Relaxed point defects in Ba3Mo2O9 (R-3c)

Each is one defect in a periodic cell, named by the atoms that it adds and removes. Nearby atoms may have rearranged, and its site needn't be the most stable one. Unless it was free, the lattice is the bulk crystal's, which may come from another functional.

O in place of one Mo atom (Ba12Mo7O37, charge +2), loosely relaxed in r2SCAN:
56
Lattice="-5.0657 -8.774 0 -10.1313 0 0 0 -5.8493 -9.2916" pbc="T T T"
Mo -4.99 -8.976 -8.975
Ba -3.547 -6.031 -8.307
O -10.82 -13.042 -8.171
O -10.659 -10.534 -8.186
O -5.793 -10.36 -8.181
Ba -8.33 -8.937 -8.166
O -3.345 -8.901 -8.229
O -5.821 -7.557 -8.225
Ba -13.587 -11.957 -8.029
O -8.434 -11.826 -8.03
O -10.559 -7.314 -7.989
O -8.492 -6.14 -8.008
O -6.824 -12.922 -7.693
O -9.749 -6.389 -7.34
O -1.842 -4.986 -6.666
Mo -10.065 -11.771 -6.624
O -9.314 -7.069 -6.008
O -11.724 -11.73 -5.949
O -9.304 -10.334 -5.871
Ba -11.784 -8.844 -5.94
Ba -6.712 -5.885 -5.791
O -4.266 -4.398 -5.84
O -4.135 -7.292 -5.67
O -9.426 -4.416 -5.715
O -4.228 -10.102 -5.618
O -6.611 -8.636 -5.578
Ba -6.729 -11.394 -5.503
Mo -4.949 -8.651 -4.844
Mo -10.019 -5.571 -4.455
O -11.244 -6.885 -4.307
O -8.54 -5.984 -3.579
O -10.896 -4.345 -3.506
O -10.922 -10.21 -3.397
O -5.817 -10.009 -3.362
Ba -8.366 -8.763 -3.386
O -13.698 -8.729 -3.38
Ba -3.415 -5.858 -3.362
O -5.907 -4.271 -3.413
O -3.444 -2.937 -3.388
Ba -8.405 -2.764 -3.426
O -5.755 -7.439 -3.344
Mo -5.073 -2.873 -2.64
Mo -5.109 -8.802 -1.878
Ba -6.769 -5.814 -1.256
O -11.798 -5.931 -1.174
O -4.326 -4.274 -1.165
O -6.527 -2.99 -1.157
Ba -1.703 -2.975 -1.194
O -4.299 -1.71 -1.174
O -9.316 -1.453 -1.212
Ba -11.852 -8.964 -1.092
O -6.719 -8.812 -1.103
O -9.373 -7.361 -1.133
O -4.291 -7.419 -1.056
O -9.288 -4.601 -1.086
Mo -10.223 -5.965 -0.386

O in place of one Mo atom (Ba12Mo7O37, charge +4, atomic moments summing to 1.7 μB), loosely relaxed in r2SCAN:
56
Lattice="-5.0657 -8.774 0 -10.1313 0 0 0 -5.8493 -9.2916" pbc="T T T"
Mo -4.995 -8.973 -8.98
O -7.243 -12.602 -8.448
O -5.829 -10.352 -8.223
Ba -8.343 -8.928 -8.187
O -3.369 -8.948 -8.187
O -5.841 -7.562 -8.205
Ba -3.469 -6.154 -8.157
O -10.681 -13.064 -8.134
Ba -13.635 -11.953 -8.073
O -8.285 -11.712 -8.108
O -10.641 -10.611 -8.148
O -10.625 -7.306 -7.851
O -9.943 -6.152 -7.946
O -8.591 -6.262 -7.773
O -6.526 -13.071 -7.462
Mo -10.178 -11.858 -6.595
O -11.784 -11.877 -5.856
O -9.364 -10.411 -5.935
Ba -11.883 -9.024 -5.884
O -4.136 -4.413 -5.919
Ba -6.588 -5.978 -5.79
O -9.609 -4.529 -5.827
O -4.281 -10.198 -5.575
O -4.132 -7.376 -5.625
O -6.633 -8.681 -5.521
Ba -6.841 -11.425 -5.418
O -9.91 -7.375 -5.174
Mo -4.966 -8.74 -4.786
Mo -9.906 -5.534 -4.436
O -10.959 -7.193 -4.1
O -8.368 -5.624 -3.616
O -11.045 -4.513 -3.544
O -5.734 -4.252 -3.498
O -10.909 -10.21 -3.387
O -13.678 -8.742 -3.359
O -5.769 -10.04 -3.301
Ba -8.351 -8.74 -3.259
O -5.773 -7.475 -3.314
Ba -3.409 -5.906 -3.318
O -3.375 -2.829 -3.318
Ba -8.398 -2.725 -3.305
Mo -5.033 -2.849 -2.635
Mo -5.085 -8.787 -1.817
Ba -6.698 -5.693 -1.499
O -11.769 -6.002 -1.172
O -4.291 -4.252 -1.171
O -6.51 -2.979 -1.198
Ba -1.716 -2.974 -1.165
Ba -11.795 -8.94 -1.067
O -9.272 -7.302 -1.079
O -9.344 -4.532 -1.12
O -4.296 -1.68 -1.103
O -9.265 -1.408 -1.113
O -6.67 -8.85 -1.021
O -4.267 -7.382 -1.049
Mo -10.193 -5.93 -0.409

O in place of one Mo atom (Ba12Mo7O37, charge -2), loosely relaxed in r2SCAN:
56
Lattice="-5.0657 -8.774 0 -10.1313 0 0 0 -5.8493 -9.2916" pbc="T T T"
Mo -5.059 -8.768 -9.022
O -5.822 -10.219 -8.278
O -3.427 -8.7 -8.27
O -5.946 -7.39 -8.279
O -5.77 -13.38 -8.134
O -10.834 -10.376 -8.051
O -10.834 -7.044 -8.136
O -8.73 -5.846 -8.134
O -10.922 -12.963 -8.048
Ba -13.531 -11.806 -8.012
O -8.634 -11.745 -8.047
Ba -8.523 -8.7 -8.016
Ba -3.264 -5.81 -8.005
O -10.129 -5.842 -7.664
Mo -10.129 -11.697 -6.588
O -11.755 -11.681 -5.831
O -9.307 -10.296 -5.83
O -4.251 -10.174 -5.795
O -6.689 -8.778 -5.798
O -4.262 -7.366 -5.794
O -4.266 -4.34 -5.83
Ba -6.675 -11.854 -5.738
Ba -11.726 -8.631 -5.735
Ba -6.927 -5.838 -5.74
O -9.324 -7.253 -5.581
O -1.621 -5.852 -5.582
O -9.323 -4.45 -5.58
Mo -5.068 -8.774 -5.029
Mo -10.131 -5.852 -4.501
O -5.804 -10.071 -3.563
O -13.709 -8.768 -3.56
O -5.819 -7.494 -3.56
Ba -8.441 -8.691 -3.494
O -10.94 -7.26 -3.466
Ba -3.303 -5.894 -3.491
O -8.514 -5.848 -3.464
O -10.946 -4.451 -3.466
Ba -8.52 -2.97 -3.485
O -10.964 -10.302 -3.437
O -5.865 -4.351 -3.438
O -3.444 -2.909 -3.434
Mo -5.073 -2.93 -2.674
Mo -5.065 -8.777 -2.079
Ba -11.762 -8.778 -1.288
O -6.692 -8.775 -1.332
O -4.25 -7.37 -1.333
Ba -6.775 -5.802 -1.274
Ba -1.723 -2.971 -1.288
O -9.323 -1.416 -1.333
O -4.298 -4.187 -1.208
O -6.546 -2.96 -1.214
O -4.358 -1.63 -1.209
O -9.324 -7.267 -0.962
O -11.766 -5.839 -0.971
O -9.305 -4.441 -0.968
Mo -10.134 -5.848 -0.227

O in place of one Mo atom (Ba12Mo7O37, charge -4), loosely relaxed in r2SCAN:
56
Lattice="-5.0657 -8.774 0 -10.1313 0 0 0 -5.8493 -9.2916" pbc="T T T"
Mo -4.934 -8.588 -8.959
O -9.938 -6.139 -8.393
O -5.8 -7.182 -8.259
O -8.452 -6.212 -8.252
O -6.159 -12.616 -8.164
O -5.851 -9.893 -8.18
O -3.324 -8.563 -8.176
O -10.64 -7.438 -8.248
O -11.01 -12.945 -8.052
Ba -13.819 -12.071 -8.033
O -8.768 -11.7 -8.028
O -10.923 -10.369 -8.039
Ba -8.432 -8.841 -7.975
Ba -2.856 -5.662 -8.035
Mo -10.203 -11.727 -6.584
Ba -11.717 -8.646 -5.864
Ba -6.716 -11.825 -5.796
O -11.82 -11.721 -5.805
O -9.378 -10.324 -5.803
O -4.29 -10.206 -5.784
Ba -6.908 -5.911 -5.847
O -4.313 -4.36 -5.83
O -6.705 -8.735 -5.678
O -4.299 -7.367 -5.69
O -1.615 -5.885 -5.66
O -9.32 -4.513 -5.677
O -9.33 -7.306 -5.589
Mo -5.046 -8.816 -4.946
Mo -10.124 -5.888 -4.561
O -5.827 -10.063 -3.517
O -13.717 -8.773 -3.543
O -10.966 -7.255 -3.507
Ba -3.278 -5.901 -3.496
O -8.52 -5.85 -3.523
O -10.934 -4.465 -3.542
Ba -8.527 -3.038 -3.525
O -10.952 -10.319 -3.435
Ba -8.457 -8.675 -3.43
O -5.813 -7.515 -3.412
O -5.857 -4.379 -3.38
O -3.455 -2.943 -3.358
Mo -5.103 -2.943 -2.624
Mo -5.085 -8.755 -1.993
O -9.305 -1.457 -1.448
O -4.177 -7.386 -1.27
Ba -11.791 -8.817 -1.232
O -6.707 -8.828 -1.231
Ba -1.684 -2.971 -1.213
O -6.532 -2.86 -1.187
O -4.311 -1.571 -1.208
Ba -6.788 -5.714 -1.064
O -4.306 -4.129 -1.094
O -9.363 -7.248 -0.952
O -11.817 -5.829 -1.01
O -9.363 -4.443 -0.956
Mo -10.217 -5.852 -0.208

O in place of one Mo atom (Ba12Mo7O37, charge +3, atomic moments summing to 0.9 μB), loosely relaxed in r2SCAN:
56
Lattice="-5.0657 -8.774 0 -10.1313 0 0 0 -5.8493 -9.2916" pbc="T T T"
Mo -4.966 -8.974 -8.948
O -7.119 -12.634 -8.442
O -10.585 -10.643 -8.15
O -5.82 -10.344 -8.2
O -3.339 -8.962 -8.163
O -5.813 -7.563 -8.182
O -10.694 -13.071 -8.094
O -8.191 -11.789 -8.075
Ba -8.331 -8.905 -8.139
Ba -3.417 -6.156 -8.052
Ba -13.678 -11.985 -8.02
O -10.645 -7.395 -7.868
O -8.603 -6.131 -7.945
O -6.358 -13.12 -7.469
O -9.809 -6.465 -7.214
Mo -10.199 -11.868 -6.565
O -9.276 -7.143 -5.959
O -9.357 -10.423 -5.923
O -4.159 -4.41 -5.874
O -11.803 -11.846 -5.841
Ba -11.785 -8.924 -5.812
Ba -6.743 -6.007 -5.769
O -9.5 -4.396 -5.69
O -4.246 -10.17 -5.605
O -4.209 -7.342 -5.637
O -6.64 -8.733 -5.528
Ba -6.84 -11.452 -5.423
Mo -4.965 -8.734 -4.811
O -11.511 -6.589 -4.756
Mo -10.095 -5.54 -4.474
O -8.644 -6.092 -3.589
O -5.851 -4.191 -3.483
O -10.884 -10.13 -3.353
O -13.692 -8.753 -3.373
O -10.895 -4.36 -3.417
Ba -8.442 -2.761 -3.368
O -5.795 -10.042 -3.314
Ba -8.321 -8.784 -3.276
O -5.781 -7.475 -3.31
Ba -3.46 -5.868 -3.326
O -3.421 -2.889 -3.305
Mo -5.075 -2.818 -2.605
Mo -5.097 -8.801 -1.824
Ba -6.764 -5.699 -1.533
O -11.744 -6.024 -1.176
O -4.326 -4.252 -1.157
O -6.52 -2.967 -1.183
O -9.281 -1.438 -1.157
O -4.28 -7.395 -1.055
O -9.288 -4.589 -1.096
Ba -1.7 -2.972 -1.137
O -4.283 -1.691 -1.081
Ba -11.828 -8.974 -0.996
O -6.684 -8.864 -1.022
O -9.269 -7.369 -1.003
Mo -10.175 -5.965 -0.392

O in place of one Mo atom (Ba12Mo7O37, charge +1, atomic moments summing to 0.8 μB), loosely relaxed in r2SCAN:
56
Lattice="-5.0657 -8.774 0 -10.1313 0 0 0 -5.8493 -9.2916" pbc="T T T"
Mo -4.991 -8.904 -8.975
O -8.684 -11.765 -8.185
O -10.89 -10.464 -8.24
O -5.804 -10.331 -8.216
Ba -8.346 -8.964 -8.22
O -3.367 -8.818 -8.213
O -5.835 -7.511 -8.222
Ba -3.501 -5.873 -8.213
O -10.923 -13.055 -8.13
O -10.511 -7.349 -8.054
Ba -13.539 -11.93 -8.031
O -8.419 -6.204 -8.029
O -9.688 -6.415 -7.408
O -1.32 -4.686 -7.269
Mo -10.093 -11.742 -6.701
O -1.563 -5.49 -6.216
O -9.316 -10.279 -5.974
Ba -11.778 -8.797 -5.954
O -9.367 -7.068 -6.035
O -11.723 -11.675 -5.939
O -4.235 -4.322 -5.87
Ba -6.72 -5.828 -5.793
O -4.262 -10.093 -5.657
O -4.186 -7.278 -5.673
O -9.269 -4.42 -5.67
Ba -6.782 -11.44 -5.592
O -6.651 -8.643 -5.601
Mo -4.994 -8.66 -4.868
Mo -10.025 -5.591 -4.483
O -11.065 -7.05 -4.097
O -8.531 -5.946 -3.586
O -10.971 -4.368 -3.591
Ba -8.424 -2.77 -3.466
O -10.932 -10.226 -3.392
O -5.847 -10.005 -3.4
O -13.726 -8.72 -3.411
Ba -8.43 -8.72 -3.394
O -5.785 -7.429 -3.357
Ba -3.361 -5.876 -3.373
O -5.901 -4.285 -3.42
O -3.452 -2.902 -3.396
Mo -5.081 -2.887 -2.643
Mo -5.126 -8.78 -1.907
Ba -6.781 -5.786 -1.258
O -9.322 -1.426 -1.258
O -9.349 -4.514 -1.177
O -4.314 -4.234 -1.177
O -6.541 -2.971 -1.168
Ba -1.727 -2.959 -1.184
O -4.316 -1.68 -1.152
Ba -11.823 -8.883 -1.11
O -6.735 -8.792 -1.112
O -4.311 -7.402 -1.077
O -9.407 -7.315 -1.117
O -11.82 -5.934 -1.135
Mo -10.205 -5.871 -0.371

O in place of one Mo atom (Ba12Mo7O37, charge -1, atomic moments summing to 0.8 μB), loosely relaxed in r2SCAN:
56
Lattice="-5.0657 -8.774 0 -10.1313 0 0 0 -5.8493 -9.2916" pbc="T T T"
Mo -5.024 -8.783 -9.01
O -5.817 -10.229 -8.284
O -5.929 -7.416 -8.27
O -3.402 -8.722 -8.235
O -10.893 -12.982 -8.108
Ba -13.495 -11.805 -8.087
O -8.624 -11.747 -8.097
O -10.825 -10.381 -8.066
O -10.807 -7.051 -8.109
O -8.675 -5.883 -8.097
Ba -3.245 -5.798 -8.083
O -5.69 -13.398 -8.026
Ba -8.504 -8.733 -8.044
O -10.081 -5.875 -7.61
Mo -10.113 -11.72 -6.626
O -11.738 -11.693 -5.871
O -9.277 -10.332 -5.855
O -4.24 -4.36 -5.872
O -4.262 -10.189 -5.767
O -6.69 -8.78 -5.755
Ba -11.775 -8.743 -5.828
O -4.263 -7.373 -5.775
Ba -6.889 -5.881 -5.797
Ba -6.717 -11.799 -5.711
O -1.626 -5.876 -5.612
O -9.395 -7.296 -5.511
O -9.218 -4.516 -5.542
Mo -5.058 -8.776 -4.997
Mo -10.295 -5.969 -4.482
O -8.515 -5.629 -3.642
O -5.821 -10.057 -3.522
O -13.73 -8.736 -3.539
Ba -8.419 -8.745 -3.482
O -5.846 -7.478 -3.52
Ba -3.415 -5.877 -3.471
O -10.997 -4.467 -3.534
Ba -8.542 -2.922 -3.454
O -10.971 -10.263 -3.445
O -10.96 -7.247 -3.375
O -5.837 -4.33 -3.446
O -3.457 -2.866 -3.414
Mo -5.1 -2.893 -2.669
Mo -5.091 -8.749 -2.04
O -6.707 -8.753 -1.274
O -4.263 -7.345 -1.295
Ba -6.775 -5.751 -1.28
Ba -1.72 -2.976 -1.291
O -9.329 -1.382 -1.31
Ba -11.796 -8.805 -1.211
O -4.3 -4.179 -1.197
O -6.547 -2.945 -1.225
O -4.354 -1.621 -1.181
O -9.291 -7.222 -1.059
O -11.76 -5.824 -0.996
O -9.313 -4.415 -1
Mo -10.121 -5.844 -0.27

O in place of one Mo atom (Ba12Mo7O37, charge -3, atomic moments summing to 0.9 μB), loosely relaxed in r2SCAN:
56
Lattice="-5.0657 -8.774 0 -10.1313 0 0 0 -5.8493 -9.2916" pbc="T T T"
Mo -4.971 -8.643 -8.977
O -9.975 -6.078 -8.481
O -5.879 -7.27 -8.261
O -5.849 -10.012 -8.225
O -3.363 -8.609 -8.19
O -10.663 -7.303 -8.181
O -8.558 -6.115 -8.192
O -10.962 -12.949 -8.051
O -6.111 -12.756 -8.132
Ba -13.699 -11.98 -8.004
O -8.703 -11.705 -8.033
O -10.878 -10.369 -8.031
Ba -8.428 -8.818 -7.967
Ba -3.022 -5.728 -7.999
Mo -10.183 -11.707 -6.583
O -11.799 -11.706 -5.809
O -9.348 -10.317 -5.799
O -4.274 -10.199 -5.813
Ba -11.714 -8.642 -5.801
Ba -6.895 -5.894 -5.772
O -4.294 -4.347 -5.836
Ba -6.718 -11.832 -5.706
O -6.696 -8.747 -5.701
O -4.303 -7.359 -5.718
O -9.323 -4.498 -5.664
O -9.326 -7.288 -5.586
O -1.618 -5.879 -5.647
Mo -5.038 -8.817 -4.977
Mo -10.121 -5.878 -4.56
O -13.715 -8.762 -3.566
O -5.819 -10.057 -3.536
O -10.956 -7.255 -3.496
Ba -3.269 -5.899 -3.485
O -8.523 -5.844 -3.505
O -10.938 -4.461 -3.524
Ba -8.534 -3.03 -3.503
O -10.955 -10.315 -3.434
Ba -8.463 -8.679 -3.439
O -5.819 -7.506 -3.436
O -5.862 -4.379 -3.411
O -3.456 -2.931 -3.361
Mo -5.108 -2.95 -2.639
Mo -5.096 -8.745 -2.023
O -9.311 -1.438 -1.443
O -4.196 -7.381 -1.275
Ba -11.792 -8.809 -1.246
O -6.706 -8.814 -1.236
Ba -1.69 -2.97 -1.232
O -6.542 -2.897 -1.206
O -4.335 -1.593 -1.191
Ba -6.783 -5.744 -1.15
O -4.307 -4.151 -1.126
O -9.342 -7.253 -0.956
O -11.794 -5.824 -0.989
O -9.339 -4.44 -0.955
Mo -10.181 -5.852 -0.213

Ba in place of one O atom (Ba13Mo8O35, charge +2), loosely relaxed in r2SCAN:
56
Lattice="-5.0657 -8.774 0 -10.1313 0 0 0 -5.8493 -9.2916" pbc="T T T"
Mo -5.195 -8.71 -8.909
O -6.011 -10.179 -8.268
O -10.932 -12.952 -8.246
Ba -13.468 -11.669 -8.235
O -8.473 -5.981 -8.212
O -6.017 -13.149 -8.122
O -8.696 -11.708 -8.12
O -10.91 -10.394 -8.089
Ba -8.496 -8.78 -8.124
O -5.963 -7.314 -8.132
Ba -3.452 -5.737 -8.074
O -3.64 -8.853 -7.989
O -11.182 -7.141 -7.564
Mo -10.049 -5.681 -7.397
Mo -10.134 -11.675 -6.658
Ba -6.788 -11.573 -6.159
O -9.279 -4.559 -6.061
O -4.33 -4.373 -5.955
O -11.776 -11.737 -5.924
Ba -6.738 -5.859 -5.851
O -9.322 -10.341 -5.826
Ba -11.905 -8.941 -5.753
O -6.66 -8.834 -5.772
O -9.036 -7.428 -5.789
O -4.274 -10.276 -5.657
O -4.215 -7.445 -5.688
O -1.498 -5.218 -5.056
Mo -5.089 -8.838 -4.953
Mo -10.035 -6.213 -4.855
O -10.926 -7.428 -3.78
O -8.772 -5.494 -3.703
Ba -7.946 -2.798 -3.578
O -5.843 -10.12 -3.493
O -5.813 -7.582 -3.483
Ba -3.456 -6.119 -3.502
O -13.696 -8.881 -3.436
Ba -8.379 -8.863 -3.44
O -5.713 -4.389 -3.359
O -10.686 -10.398 -3.275
O -3.211 -3.029 -3.322
Ba -10.888 -3.863 -3.009
Mo -4.815 -3.076 -2.527
Mo -5.068 -8.867 -1.997
Ba -11.778 -8.842 -1.216
O -6.686 -8.805 -1.21
O -4.235 -7.477 -1.235
Ba -6.755 -5.845 -1.174
O -11.706 -5.709 -1.243
O -9.438 -1.573 -1.249
O -9.316 -7.253 -1.128
O -4.253 -4.234 -1.079
O -6.496 -2.932 -1.145
O -9.295 -4.464 -1.012
O -4.249 -1.687 -0.994
Mo -10.154 -5.905 -0.32
Ba -1.825 -2.589 -0.335

Ba in place of one O atom (Ba13Mo8O35, charge +4), loosely relaxed in r2SCAN:
56
Lattice="-5.0657 -8.774 0 -10.1313 0 0 0 -5.8493 -9.2916" pbc="T T T"
Mo -5.183 -8.686 -8.905
O -10.957 -12.89 -8.315
Ba -13.468 -11.64 -8.301
O -8.7 -11.618 -8.237
O -10.937 -10.355 -8.185
O -6.017 -10.129 -8.248
Ba -8.537 -8.748 -8.235
Ba -3.508 -5.713 -8.183
O -5.931 -13.061 -8.053
O -5.978 -7.289 -8.138
O -3.602 -8.812 -8.03
O -8.611 -5.804 -8.003
O -11.078 -7.089 -7.756
Mo -10.184 -5.614 -7.259
Mo -10.231 -11.664 -6.742
Ba -6.962 -11.444 -6.21
O -11.845 -11.732 -5.967
O -4.318 -4.318 -6.045
O -9.422 -10.306 -5.94
Ba -11.958 -8.858 -5.861
O -9.195 -7.505 -5.778
Ba -6.676 -5.879 -5.82
O -4.28 -7.486 -5.684
O -9.423 -4.733 -5.691
O -4.371 -10.344 -5.606
O -6.72 -8.825 -5.607
O -11.507 -5.842 -5.468
Mo -5.09 -8.869 -4.881
Mo -9.902 -6.465 -4.567
O -10.883 -7.472 -3.508
Ba -3.479 -6.118 -3.514
O -8.583 -5.859 -3.543
Ba -7.918 -2.705 -3.51
O -13.681 -8.866 -3.442
O -5.775 -7.591 -3.393
O -5.718 -4.387 -3.399
O -10.637 -10.398 -3.297
O -5.819 -10.155 -3.332
Ba -8.26 -8.982 -3.263
Ba -10.883 -3.882 -3.287
O -3.178 -3.097 -3.307
Mo -4.824 -3.092 -2.541
Mo -5.013 -8.801 -1.907
O -11.692 -5.61 -1.353
Ba -11.741 -8.821 -1.182
O -4.144 -7.406 -1.197
O -9.339 -7.2 -1.157
Ba -6.76 -5.792 -1.201
O -9.321 -4.372 -1.196
O -6.473 -2.909 -1.163
O -9.295 -1.452 -1.165
O -6.607 -8.74 -1.078
O -4.285 -4.229 -1.079
O -4.232 -1.67 -1.009
Ba -1.815 -2.656 -0.532
Mo -10.146 -5.802 -0.41

Ba in place of one O atom (Ba13Mo8O35, charge +3, atomic moments summing to 0.9 μB), loosely relaxed in r2SCAN:
56
Lattice="-5.0657 -8.774 0 -10.1313 0 0 0 -5.8493 -9.2916" pbc="T T T"
Mo -5.215 -8.715 -8.904
O -10.946 -12.941 -8.257
Ba -13.454 -11.656 -8.262
O -6.052 -10.169 -8.267
O -8.539 -6.003 -8.279
O -5.919 -13.138 -8.154
Ba -8.507 -8.803 -8.163
O -8.697 -11.731 -8.123
O -10.888 -10.374 -8.111
O -5.967 -7.303 -8.141
Ba -3.49 -5.728 -8.116
O -3.661 -8.869 -7.98
O -11.223 -7.064 -7.514
Mo -10.032 -5.669 -7.389
Mo -10.119 -11.672 -6.668
Ba -6.799 -11.545 -6.167
O -11.775 -11.738 -5.955
O -9.273 -4.618 -6.045
Ba -6.696 -5.867 -5.866
O -4.307 -4.359 -5.948
O -9.323 -10.323 -5.842
Ba -11.932 -8.964 -5.782
O -6.671 -8.788 -5.777
O -9.114 -7.333 -5.847
O -4.31 -10.3 -5.655
O -4.203 -7.444 -5.687
Mo -5.094 -8.833 -4.966
O -1.426 -5.24 -4.979
Mo -10.04 -6.272 -4.698
O -10.883 -7.511 -3.714
O -8.791 -5.556 -3.615
Ba -7.902 -2.781 -3.604
O -5.886 -10.082 -3.515
O -13.697 -8.903 -3.45
O -5.794 -7.568 -3.478
Ba -3.481 -6.101 -3.472
Ba -8.339 -8.924 -3.416
O -5.716 -4.384 -3.368
O -10.666 -10.402 -3.289
O -3.189 -3.057 -3.29
Ba -10.844 -3.766 -2.967
Mo -4.813 -3.08 -2.521
Mo -5.06 -8.873 -2.005
O -11.71 -5.653 -1.267
O -9.475 -1.624 -1.301
Ba -11.765 -8.854 -1.223
O -6.67 -8.786 -1.197
O -4.205 -7.504 -1.237
Ba -6.758 -5.845 -1.189
O -6.5 -2.914 -1.158
O -9.352 -7.259 -1.142
O -4.284 -4.248 -1.067
O -9.254 -4.486 -1.022
O -4.243 -1.7 -0.988
Mo -10.17 -5.894 -0.342
Ba -1.84 -2.566 -0.305

Ba in place of one O atom (Ba13Mo8O35, charge +1, atomic moments summing to 0.9 μB), loosely relaxed in r2SCAN:
56
Lattice="-5.0657 -8.774 0 -10.1313 0 0 0 -5.8493 -9.2916" pbc="T T T"
Mo -5.209 -8.733 -8.892
O -11.049 -13.01 -8.223
Ba -13.46 -11.699 -8.247
O -8.59 -11.721 -8.152
O -6.034 -10.184 -8.243
Ba -8.515 -8.808 -8.151
O -8.475 -6.026 -8.23
O -5.982 -13.166 -8.128
O -10.92 -10.33 -8.111
O -5.939 -7.316 -8.119
Ba -3.459 -5.734 -8.126
O -3.65 -8.888 -7.979
O -11.244 -7.117 -7.576
Mo -10.043 -5.708 -7.388
Mo -10.136 -11.729 -6.764
Ba -6.818 -11.584 -6.126
O -9.268 -4.569 -6.077
O -4.318 -4.411 -5.993
O -11.765 -11.73 -5.92
O -9.326 -10.368 -5.895
O -9.081 -7.39 -5.876
Ba -6.747 -5.846 -5.892
Ba -11.884 -8.981 -5.793
O -6.654 -8.802 -5.774
O -4.169 -7.463 -5.675
O -4.301 -10.298 -5.609
O -1.48 -5.183 -4.963
Mo -5.087 -8.822 -4.94
Mo -10.054 -6.216 -4.846
O -10.918 -7.477 -3.821
O -8.742 -5.54 -3.719
Ba -7.883 -2.8 -3.605
O -5.898 -10.068 -3.481
Ba -8.382 -8.836 -3.47
O -5.788 -7.549 -3.489
Ba -3.436 -6.105 -3.456
O -13.704 -8.904 -3.406
O -10.652 -10.386 -3.265
O -5.688 -4.373 -3.343
O -3.174 -3.039 -3.261
Ba -10.808 -3.822 -2.959
Mo -4.794 -3.061 -2.506
Mo -5.082 -8.87 -1.993
Ba -11.762 -8.803 -1.179
O -6.707 -8.766 -1.219
O -4.239 -7.486 -1.221
Ba -6.793 -5.841 -1.175
O -11.717 -5.583 -1.241
O -9.498 -1.59 -1.239
O -9.387 -7.28 -1.08
O -9.223 -4.447 -1.058
O -6.5 -2.904 -1.132
O -4.295 -4.243 -1.049
O -4.241 -1.697 -0.976
Ba -1.856 -2.623 -0.368
Mo -10.138 -5.856 -0.263

Mo in place of one O atom (Ba12Mo9O35, charge +2), loosely relaxed in r2SCAN:
56
Lattice="-5.0657 -8.774 0 -10.1313 0 0 0 -5.8493 -9.2916" pbc="T T T"
Mo -5.091 -8.727 -8.967
Ba -8.452 -8.827 -8.285
O -8.419 -5.879 -8.308
O -11.036 -13.055 -8.172
Ba -13.542 -11.587 -8.167
O -5.924 -10.15 -8.214
O -3.465 -8.763 -8.194
O -5.882 -7.329 -8.196
O -10.888 -10.382 -8.093
Ba -3.366 -5.847 -8.088
O -5.885 -13.227 -8.043
O -8.712 -11.671 -8.019
O -11.009 -7.199 -7.983
Mo -9.957 -5.837 -7.494
Mo -10.156 -11.589 -6.523
O -9.406 -7.036 -5.955
O -9.436 -4.54 -5.969
O -11.828 -11.614 -5.907
Ba -6.75 -11.523 -5.902
O -4.404 -4.302 -5.892
O -9.346 -10.229 -5.752
O -4.276 -10.153 -5.74
Ba -11.849 -8.751 -5.69
O -6.684 -8.712 -5.73
O -4.214 -7.34 -5.709
Ba -6.789 -5.843 -5.748
O -1.897 -5.411 -5.377
Mo -5.058 -8.733 -4.959
Mo -10.408 -5.756 -4.761
O -5.792 -10.09 -3.509
O -13.679 -8.799 -3.487
Ba -8.35 -8.807 -3.48
O -5.787 -7.52 -3.476
O -10.75 -7.336 -3.499
O -8.393 -5.959 -3.533
Ba -8.425 -2.86 -3.536
O -10.922 -10.336 -3.416
O -5.873 -4.346 -3.384
O -3.413 -2.976 -3.367
Ba -3.535 -5.909 -3.329
Mo -5.044 -2.947 -2.617
Mo -9.93 -5.813 -2.463
Mo -5.068 -8.838 -2.022
Ba -11.797 -8.879 -1.255
O -9.321 -1.471 -1.254
O -6.677 -8.837 -1.238
O -4.273 -7.434 -1.222
O -11.723 -5.691 -1.209
O -9.314 -4.463 -1.184
Ba -6.682 -5.834 -1.146
O -4.344 -4.226 -1.126
O -6.558 -2.901 -1.15
Ba -1.775 -2.885 -1.087
O -4.325 -1.647 -1.145
O -9.202 -7.239 -0.998
Mo -10.236 -5.97 -0.015

Mo in place of one O atom (Ba12Mo9O35, charge +4), loosely relaxed in r2SCAN:
56
Lattice="-5.0657 -8.774 0 -10.1313 0 0 0 -5.8493 -9.2916" pbc="T T T"
Mo -9.958 -11.974 -9.179
Mo -5.156 -8.8 -8.963
O -5.985 -13.113 -8.355
Ba -13.484 -11.577 -8.237
O -5.942 -10.208 -8.194
O -3.502 -8.799 -8.2
Ba -8.474 -8.73 -8.178
O -5.919 -7.366 -8.192
O -10.937 -13.045 -8.088
O -8.577 -11.644 -8.06
O -8.547 -5.804 -8.114
O -10.841 -10.486 -7.973
O -10.946 -7.228 -8.033
Ba -3.457 -6.051 -8.022
Mo -10.225 -5.663 -7.611
Mo -10.235 -11.532 -6.417
O -1.504 -5.761 -5.992
O -9.473 -4.51 -6.042
O -4.306 -4.249 -5.944
Ba -6.786 -11.609 -5.829
O -6.726 -8.773 -5.771
Ba -6.69 -5.857 -5.764
O -11.841 -11.668 -5.73
O -9.342 -10.219 -5.699
O -4.277 -10.168 -5.744
Ba -11.969 -8.738 -5.704
O -4.279 -7.358 -5.695
O -9.235 -7.348 -5.571
Mo -5.134 -8.796 -4.972
Mo -10.077 -5.928 -4.919
O -5.804 -10.065 -3.529
O -13.706 -8.769 -3.489
O -5.84 -7.486 -3.496
O -11.064 -7.03 -3.529
Ba -3.557 -5.895 -3.495
O -8.623 -5.608 -3.537
Ba -8.359 -2.746 -3.463
O -10.883 -10.261 -3.364
Ba -8.328 -8.834 -3.385
O -5.841 -4.275 -3.407
O -3.369 -2.949 -3.384
Mo -4.987 -2.902 -2.609
Mo -10.266 -5.593 -2.517
Mo -5.021 -8.775 -2.032
O -6.635 -8.816 -1.254
O -4.227 -7.369 -1.254
Ba -6.668 -5.767 -1.278
Ba -11.824 -8.881 -1.189
O -9.309 -1.422 -1.239
O -11.597 -5.858 -1.143
O -9.365 -4.575 -1.144
O -4.332 -4.223 -1.145
O -6.558 -2.925 -1.134
O -4.319 -1.654 -1.134
Ba -1.788 -2.808 -1.033
O -9.224 -7.387 -0.902
